Relaxed crystal structures

Cu2GaAlSe4 (P-42c), relaxed in r2SCAN:
{"group": "P-42c", "cell": {"a": 5.598, "c": 11.077}, "sites": [["Cu", "2e", 0, 0, 0], ["Cu", "2d", 0, 0.5, 0.25], ["Ga", "2b", 0.5, 0, 0.25], ["Al", "2f", 0.5, 0.5, 0], ["Se", "8n", 0.2473, 0.2497, 0.1238]]}

Cu2GaAlSe4 (Pc), relaxed in r2SCAN:
{"group": "Pc", "cell": {"a": 7.923, "b": 7.922, "c": 6.807, "beta": 125.61}, "sites": [["Cu", "2a", 0, 0.1254, 0], ["Cu", "2a", 0.4983, 0.6243, -0.0033], ["Ga", "2a", 0.4988, 0.1247, -0.0019], ["Al", "2a", -0.001, 0.625, -0.0024], ["Se", "2a", 0.3725, 0.1273, 0.2486], ["Se", "2a", 0.8752, 0.6235, 0.2474], ["Se", "2a", 0.8759, 0.125, 0.2504], ["Se", "2a", 0.3728, 0.6244, 0.2455]]}

Cu2ZnTiSe4 (I-42m), relaxed in r2SCAN:
{"group": "I-42m", "cell": {"a": 5.628, "c": 11.092}, "sites": [["Cu", "4d", 0, 0.5, 0.25], ["Zn", "2a", 0, 0, 0], ["Ti", "2b", 0, 0, 0.5], ["Se", "8i", 0.2533, 0.2533, 0.1277]]}
